Relaxed point defects in PtS (P42/m)

Each is one defect in a periodic cell, named by the atoms that it adds and removes. Nearby atoms may have rearranged, and its site needn't be the most stable one. Unless it was free, the lattice is the bulk crystal's, which may come from another functional.

One Pt vacancy (Pt31S32), relaxed in r2SCAN:
63
Lattice="6.45 6.45 -6.6165 6.45 -6.45 -6.6165 -6.45 -6.45 -6.6165" pbc="T T T"
Pt 4.768 -3.401 -16.559
S 1.985 -7.69 -15.05
S 4.475 -5.199 -15.063
S 7.708 -4.468 -14.759
S 5.22 -1.983 -14.746
Pt 0.014 -9.687 -13.214
Pt 3.404 -8.096 -13.24
Pt 3.044 -4.802 -13.242
Pt -0.014 -3.213 -13.214
Pt 6.466 -3.228 -13.243
Pt 3.437 -1.681 -13.208
Pt 9.85 -1.682 -13.216
S 1.274 -10.922 -11.707
S -1.25 -8.434 -11.738
S 1.25 -4.466 -11.738
S 7.702 -4.475 -11.735
S -1.274 -1.978 -11.707
S 5.222 -1.99 -11.736
Pt 0 -6.45 -11.574
Pt 6.45 0 -11.585
S 1.978 -1.274 -11.453
S 10.922 1.274 -11.453
S 1.99 -7.678 -11.423
S 4.475 -5.198 -11.424
S 8.434 -1.25 -11.422
S 4.466 1.25 -11.422
Pt 1.681 -9.463 -9.951
Pt -1.681 -3.437 -9.951
Pt -3.227 -6.467 -9.916
Pt 3.227 -6.433 -9.916
Pt 4.804 -3.404 -9.92
Pt 1.682 -3.049 -9.943
Pt 8.098 -3.044 -9.917
Pt 3.213 -0.014 -9.945
Pt 9.687 0.014 -9.945
Pt 4.802 3.044 -9.917
S -4.468 -7.708 -8.4
S 1.983 -7.68 -8.413
S -1.983 -5.22 -8.413
S 4.468 -5.192 -8.4
S 1.975 -1.251 -8.447
S 4.465 1.24 -8.434
Pt 0 -6.45 -8.271
Pt 0 0 -8.263
Pt 6.45 0 -8.271
S 1.23 -4.467 -8.13
S 7.701 -4.475 -8.096
S -1.258 -1.982 -8.143
S 5.21 -1.985 -8.109
S 7.69 1.985 -8.109
S 5.199 4.475 -8.096
Pt -3.4 -4.768 -6.6
Pt 3.013 -4.769 -6.592
Pt -0.016 -3.222 -6.627
Pt 3.406 -1.648 -6.626
Pt 3.046 1.646 -6.623
S 1.228 -4.46 -5.12
S -1.252 -1.975 -5.118
Pt 0 0 -4.963
S 1.975 -1.252 -4.808
S 4.46 1.228 -4.807
Pt 1.646 -3.046 -3.303
Pt 0 0 -1.663

P in place of one S atom (PPt32S31, charge -1), loosely relaxed in r2SCAN:
64
Lattice="6.45 6.45 -6.6165 6.45 -6.45 -6.6165 -6.45 6.45 -6.6165" pbc="T T T"
Pt 8.104 3.42 -16.551
S 1.975 5.202 -15.042
S 4.469 7.701 -15.041
Pt 6.439 6.437 -14.875
S 7.707 1.985 -14.74
S 5.188 4.45 -14.749
Pt 3.042 1.656 -13.2
Pt 9.495 1.662 -13.233
Pt 0.004 3.216 -13.231
Pt 6.444 3.22 -13.241
Pt 3.403 4.795 -13.239
Pt 3.041 8.106 -13.237
P 1.252 1.997 -11.754
S 7.697 1.985 -11.735
S -1.252 4.458 -11.748
S 5.193 4.467 -11.739
S 1.249 8.427 -11.738
S -1.263 10.908 -11.726
Pt 0.032 0.041 -11.564
Pt 6.445 0.005 -11.586
Pt 0.003 6.435 -11.592
Pt 6.445 6.446 -11.566
S 1.985 -1.233 -11.435
S 8.425 -1.249 -11.427
S 4.458 1.257 -11.42
S 10.93 1.255 -11.427
S 1.984 5.18 -11.423
S 4.466 7.694 -11.435
Pt 8.099 -3.036 -9.92
Pt 3.228 0.004 -9.922
Pt 9.673 0.003 -9.929
Pt -1.663 3.041 -9.928
Pt 4.78 3.043 -9.919
Pt 1.65 3.373 -9.949
Pt 8.097 3.421 -9.929
Pt 3.226 6.445 -9.926
Pt -1.657 9.458 -9.947
S 1.97 -1.249 -8.43
S 4.465 1.258 -8.421
S -4.47 5.208 -8.425
S 1.992 5.209 -8.403
S -1.955 7.687 -8.444
S 4.47 7.708 -8.425
Pt 6.443 0.013 -8.295
Pt 0.017 6.455 -8.297
S 5.177 -1.956 -8.155
S 7.71 -4.472 -8.097
S 1.245 1.964 -8.129
S 7.704 1.988 -8.121
S -1.239 4.474 -8.128
S 5.196 4.473 -8.109
Pt 3.402 -1.648 -6.631
Pt 3.036 1.645 -6.621
Pt 0.006 3.227 -6.627
Pt 6.445 3.224 -6.615
Pt -3.033 4.818 -6.625
Pt 3.408 4.806 -6.605
S 1.246 1.977 -5.117
S -1.251 4.471 -5.128
S 1.975 -1.253 -4.821
S 4.47 1.232 -4.825
Pt 3.227 -0.007 -3.32
Pt -1.664 3.039 -3.327
Pt -0.002 0.003 -1.624

Ir in place of one Pt atom (IrPt31S32, charge +2, atomic moments summing to 0.9 μB), loosely relaxed in r2SCAN:
64
Lattice="6.45 6.45 -6.6165 6.45 -6.45 -6.6165 -6.45 6.45 -6.6165" pbc="T T T"
Pt 8.108 3.394 -16.544
S 1.976 5.191 -15.049
S 4.465 7.7 -15.037
Pt 6.443 6.447 -14.884
S 7.71 1.971 -14.721
S 5.192 4.472 -14.72
Pt 3.059 1.655 -13.234
Pt 9.517 1.672 -13.235
Pt 6.451 3.223 -13.235
Pt 3.385 4.784 -13.233
Pt 3.045 8.106 -13.237
S 1.266 1.973 -11.737
S 7.709 1.977 -11.745
S -1.264 4.477 -11.739
S 5.189 4.467 -11.744
S 1.249 8.421 -11.747
S -1.248 10.929 -11.748
Pt 0.006 0.007 -11.565
Pt 6.454 0.001 -11.579
Pt -0.005 6.444 -11.572
Pt 6.439 6.445 -11.573
S 8.435 -1.251 -11.439
S 1.983 -1.25 -11.433
S 4.471 1.248 -11.426
S 10.924 1.258 -11.422
S 1.974 5.187 -11.42
S 4.461 7.7 -11.434
Pt 8.102 -3.064 -9.936
Pt 3.227 -0.004 -9.928
Pt 9.678 -0.005 -9.928
Pt 4.8 3.042 -9.927
Pt -1.645 3.052 -9.922
Pt 1.657 3.392 -9.916
Pt 8.113 3.399 -9.93
Pt 3.226 6.448 -9.927
Pt -1.655 9.503 -9.929
S 1.979 -1.248 -8.426
S 4.467 1.247 -8.425
S -4.466 5.198 -8.427
S 1.988 5.198 -8.419
S -1.976 7.697 -8.426
S 4.477 7.705 -8.432
Pt 6.448 0 -8.285
Pt 0.006 6.446 -8.275
S 7.716 -4.487 -8.11
S 5.188 -1.965 -8.107
S 1.252 1.967 -8.109
S 7.704 1.978 -8.114
S -1.249 4.474 -8.111
S 5.202 4.468 -8.115
Ir 6.449 -3.23 -6.62
Pt 3.392 -1.652 -6.615
Pt 3.05 1.66 -6.62
Pt 0.001 3.223 -6.62
Pt 6.449 3.221 -6.619
Pt -3.047 4.795 -6.622
Pt 3.411 4.797 -6.621
S 1.248 1.962 -5.136
S -1.252 4.481 -5.136
S 1.975 -1.25 -4.809
S 4.465 1.245 -4.815
Pt 3.227 -0.002 -3.31
Pt -1.65 3.062 -3.315
Pt 0.006 -0.002 -1.661
